Relaxed structures from a DFT study of Al on Y's site next to Si on Y's site in Y2O3 (Ia-3)

They can include metastable forms, forms that only their symmetry keeps from distorting, and reference structures, such as a clean host or a free molecule. Many lattices were held, and may come from another functional. Learned potentials proposed many of the starting structures, and made any amorphous part.

A supercell with the defect (1 Al, 48 O, 1 Si and 30 Y atoms, charge -1), relaxed in HSE06:
80
Lattice="0 10.6089 0 0 0 -10.6089 -10.6089 0 0" pbc="T T T"
Y -5.302 0.005 -10.563
Y -2.614 2.296 -10.599
Y -7.997 8.295 -10.586
O -1.5 9.254 -9.672
O -3.792 3.936 -9.559
O -9.082 6.631 -9.563
O -6.819 1.371 -9.54
O -9.511 3.757 -9.311
O -1.027 1.475 -9.218
O -6.665 4.235 -9.157
O -1.358 6.29 -9.201
O -4.238 6.816 -9.236
O -6.354 9.126 -9.206
O -3.914 1.042 -9.083
O -9.237 9.591 -9.069
Y -5.288 2.65 -8.29
Y -0.015 7.923 -8.31
Y -8.256 5.325 -7.96
Y -2.98 5.343 -7.954
Y -2.27 10.506 -7.936
Y -7.629 10.587 -7.94
Y -10.591 2.718 -7.685
Y -5.287 7.973 -7.583
O -1.432 8.736 -6.951
O -9.267 1.119 -6.815
O -1.374 4.232 -6.817
O -6.668 6.362 -6.787
O -4.228 3.789 -6.684
O -9.532 6.822 -6.675
O -4.004 9.649 -6.748
O -6.392 1.522 -6.64
O -9.079 3.949 -6.393
O -6.819 9.243 -6.354
O -1.238 1.284 -6.266
O -3.85 6.673 -6.326
Si -10.399 0.459 -5.578
Y -7.971 2.338 -5.292
Y -2.627 2.971 -5.285
Y -10.59 5.344 -5.314
Y -5.299 5.299 -5.31
Y -5.359 10.585 -5.268
Y -7.957 7.716 -5.206
Y -2.625 8.292 -5.238
O -9.868 1.563 -4.361
O -3.851 1.37 -4.263
O -1.479 6.617 -4.307
O -6.795 3.897 -4.244
O -1.05 3.8 -3.943
O -6.333 6.745 -3.925
O -4.389 9.146 -3.897
O -3.917 4.212 -3.827
O -9.22 6.347 -3.828
O -6.848 1.009 -3.654
O -8.499 9.207 -3.604
O -1.579 9.301 -3.517
Y -5.308 2.639 -2.975
Y -10.523 8.072 -2.96
Y -7.612 5.308 -2.669
Y -2.271 5.296 -2.682
Al -7.912 10.551 -2.579
Y -3.028 10.563 -2.627
Y -10.59 2.534 -2.436
Y -5.374 7.978 -2.305
O -9.206 4.126 -1.569
O -1.352 1.043 -1.496
O -8.882 1.121 -1.475
O -3.94 6.354 -1.53
O -6.763 9.694 -1.456
O -6.326 3.831 -1.381
O -1.031 6.714 -1.433
O -4.267 1.511 -1.34
O -1.443 3.867 -1.083
O -9.748 8.868 -1.105
O -6.812 6.694 -1.045
O -3.902 9.214 -1.02
Y -7.907 2.94 -0.076
Y -10.578 5.274 -0.076
Y -2.617 7.598 -0.069
Y -10.587 10.541 -0.058
Y -5.282 5.32 -0.003

A supercell with the defect (1 Al, 48 O, 1 Si and 30 Y atoms, charge -1), relaxed in PBEsol:
80
Lattice="0 10.6089 0 0 0 -10.6089 -10.6089 0 0" pbc="T T T"
Y -5.3 0.005 -10.567
Y -2.617 2.294 -10.601
Y -7.993 8.296 -10.586
O -1.489 9.249 -9.668
O -3.798 3.932 -9.558
O -9.091 6.633 -9.567
O -6.81 1.371 -9.538
O -9.512 3.765 -9.307
O -1.027 1.471 -9.218
O -6.669 4.23 -9.158
O -1.361 6.292 -9.195
O -4.238 6.81 -9.234
O -6.352 9.127 -9.208
O -3.912 1.042 -9.092
O -9.233 9.589 -9.076
Y -5.29 2.648 -8.293
Y -0.014 7.925 -8.316
Y -8.263 5.321 -7.961
Y -2.985 5.338 -7.953
Y -2.269 10.515 -7.938
Y -7.622 10.588 -7.942
Y -10.593 2.712 -7.679
Y -5.289 7.972 -7.582
O -1.407 8.768 -6.936
O -9.263 1.11 -6.813
O -1.376 4.229 -6.811
O -6.672 6.361 -6.781
O -4.002 9.644 -6.752
O -4.228 3.794 -6.685
O -9.531 6.815 -6.679
O -6.392 1.515 -6.639
O -9.087 3.943 -6.394
O -6.814 9.238 -6.357
O -1.256 1.282 -6.268
O -3.847 6.675 -6.327
Si -10.409 0.441 -5.56
Y -7.974 2.334 -5.291
Y -2.63 2.972 -5.286
Y -10.592 5.34 -5.315
Y -5.298 5.298 -5.309
Y -5.36 10.583 -5.267
Y -7.953 7.701 -5.212
Y -2.625 8.298 -5.243
O -3.855 1.369 -4.261
O -9.863 1.56 -4.339
O -1.474 6.625 -4.301
O -6.791 3.896 -4.244
O -1.052 3.805 -3.943
O -6.331 6.745 -3.923
O -4.376 9.146 -3.895
O -3.917 4.211 -3.829
O -9.217 6.342 -3.833
O -6.845 1.005 -3.658
O -8.516 9.198 -3.627
O -1.557 9.326 -3.55
Y -5.309 2.636 -2.979
Y -10.524 8.068 -2.97
Y -7.609 5.306 -2.668
Y -2.271 5.298 -2.683
Al -7.93 10.547 -2.578
Y -3.025 10.564 -2.631
Y -10.59 2.545 -2.425
Y -5.369 7.977 -2.301
O -9.208 4.132 -1.56
O -1.354 1.045 -1.491
O -8.886 1.137 -1.461
O -3.938 6.355 -1.524
O -6.761 9.682 -1.458
O -6.329 3.831 -1.382
O -1.028 6.727 -1.43
O -4.266 1.506 -1.343
O -1.447 3.874 -1.088
O -9.727 8.889 -1.126
O -6.807 6.692 -1.045
O -3.893 9.214 -1.022
Y -7.91 2.941 -0.073
Y -10.579 5.276 -0.073
Y -2.618 7.595 -0.065
Y -10.583 10.546 -0.057
Y -5.284 5.317 -0.002

A supercell with the defect (1 Al, 48 O, 1 Si and 30 Y atoms, charge -1), relaxed in RPBE:
80
Lattice="0 10.6089 0 0 0 -10.6089 -10.6089 0 0" pbc="T T T"
Y -5.294 0.005 -10.562
Y -2.616 2.306 -10.595
Y -5.284 5.321 -10.608
Y -7.989 8.296 -10.586
O -1.499 9.262 -9.681
O -3.784 3.943 -9.561
O -9.074 6.626 -9.574
O -6.826 1.366 -9.543
O -9.518 3.74 -9.315
O -1.022 1.484 -9.217
O -1.35 6.281 -9.188
O -4.239 6.829 -9.237
O -6.344 9.115 -9.211
O -3.914 1.041 -9.073
O -6.665 4.238 -9.144
O -9.238 9.601 -9.062
Y -5.292 2.651 -8.282
Y -0.008 7.928 -8.312
Y -8.257 5.315 -7.961
Y -2.974 5.344 -7.95
Y -2.273 10.514 -7.933
Y -7.627 10.59 -7.939
Y -10.591 2.701 -7.675
Y -5.286 7.973 -7.585
O -1.42 8.741 -6.944
O -9.267 1.092 -6.813
O -1.373 4.225 -6.823
O -6.67 6.356 -6.797
O -4.013 9.664 -6.761
O -4.229 3.778 -6.678
O -9.537 6.833 -6.674
O -6.391 1.535 -6.627
O -9.08 3.943 -6.378
O -3.84 6.672 -6.316
O -6.829 9.246 -6.349
O -1.264 1.244 -6.245
Si -10.403 0.38 -5.56
Y -7.986 2.324 -5.276
Y -2.624 2.953 -5.289
Y -10.596 5.347 -5.318
Y -5.302 5.296 -5.31
Y -5.366 10.588 -5.261
Y -7.966 7.72 -5.216
Y -2.629 8.304 -5.239
O -3.845 1.365 -4.266
O -9.869 1.493 -4.322
O -1.489 6.629 -4.309
O -6.809 3.9 -4.248
O -1.037 3.792 -3.952
O -6.328 6.76 -3.93
O -4.38 9.137 -3.898
O -3.917 4.214 -3.819
O -9.229 6.345 -3.821
O -6.845 1.009 -3.642
O -8.513 9.218 -3.631
O -1.535 9.37 -3.572
Y -5.309 2.642 -2.972
Y -10.52 8.091 -2.978
Y -7.619 5.312 -2.669
Y -2.276 5.301 -2.684
Al -7.93 10.555 -2.573
Y -3.015 10.574 -2.631
Y -10.591 2.533 -2.438
Y -5.371 7.979 -2.305
O -9.213 4.131 -1.583
O -1.351 1.042 -1.499
O -3.942 6.351 -1.54
O -6.756 9.694 -1.462
O -8.875 1.138 -1.449
O -6.322 3.825 -1.376
O -1.019 6.742 -1.435
O -4.271 1.523 -1.335
O -1.458 3.879 -1.085
O -9.729 8.894 -1.126
O -6.82 6.692 -1.039
O -3.879 9.22 -1.017
Y -7.915 2.926 -0.083
Y -10.575 5.277 -0.08
Y -2.612 7.603 -0.067
Y -10.576 10.56 -0.054

A supercell with the defect (1 Al, 48 O, 1 Si and 30 Y atoms, charge -1), relaxed in r2SCAN:
80
Lattice="0 10.6089 0 0 0 -10.6089 -10.6089 0 0" pbc="T T T"
Y -5.297 0.005 -10.559
Y -2.615 2.304 -10.596
Y -7.992 8.299 -10.585
O -1.493 9.255 -9.677
O -3.794 3.939 -9.557
O -9.083 6.63 -9.57
O -6.818 1.372 -9.538
O -9.514 3.751 -9.314
O -1.024 1.472 -9.214
O -6.669 4.235 -9.156
O -1.356 6.28 -9.2
O -4.238 6.821 -9.233
O -6.352 9.128 -9.203
O -3.909 1.044 -9.078
O -9.235 9.6 -9.069
Y -5.292 2.653 -8.285
Y -0.011 7.924 -8.316
Y -8.258 5.319 -7.961
Y -2.978 5.348 -7.949
Y -2.274 10.506 -7.936
Y -7.63 10.592 -7.937
Y -10.592 2.71 -7.683
Y -5.289 7.977 -7.581
O -1.452 8.714 -6.962
O -9.268 1.107 -6.809
O -1.378 4.223 -6.815
O -6.677 6.364 -6.785
O -4.228 3.788 -6.682
O -9.534 6.816 -6.682
O -4.013 9.662 -6.749
O -6.397 1.53 -6.63
O -9.087 3.939 -6.385
O -6.823 9.246 -6.35
O -1.239 1.251 -6.252
O -3.853 6.678 -6.316
Si -10.394 0.419 -5.581
Y -7.981 2.332 -5.278
Y -2.626 2.958 -5.288
Y -10.595 5.344 -5.319
Y -5.302 5.297 -5.308
Y -5.369 10.591 -5.259
Y -7.964 7.72 -5.214
Y -2.635 8.298 -5.235
O -3.853 1.371 -4.26
O -9.875 1.51 -4.346
O -1.48 6.627 -4.306
O -6.798 3.897 -4.242
O -1.042 3.797 -3.949
O -6.331 6.752 -3.925
O -4.384 9.149 -3.892
O -3.912 4.213 -3.83
O -9.222 6.349 -3.832
O -6.85 1.008 -3.641
O -8.488 9.209 -3.597
O -1.558 9.338 -3.543
Y -5.308 2.643 -2.971
Y -10.519 8.082 -2.972
Y -7.616 5.313 -2.669
Y -2.274 5.299 -2.685
Al -7.911 10.555 -2.569
Y -3.023 10.572 -2.625
Y -10.59 2.53 -2.441
Y -5.377 7.983 -2.305
O -9.207 4.124 -1.577
O -1.354 1.046 -1.494
O -8.877 1.125 -1.468
O -3.939 6.356 -1.534
O -6.76 9.702 -1.452
O -6.325 3.835 -1.381
O -1.022 6.73 -1.438
O -4.269 1.515 -1.336
O -1.447 3.872 -1.088
O -9.741 8.879 -1.114
O -6.814 6.698 -1.043
O -3.892 9.216 -1.017
Y -7.911 2.931 -0.083
Y -10.574 5.277 -0.082
Y -2.613 7.601 -0.07
Y -10.58 10.553 -0.058
Y -5.284 5.324 -0.001
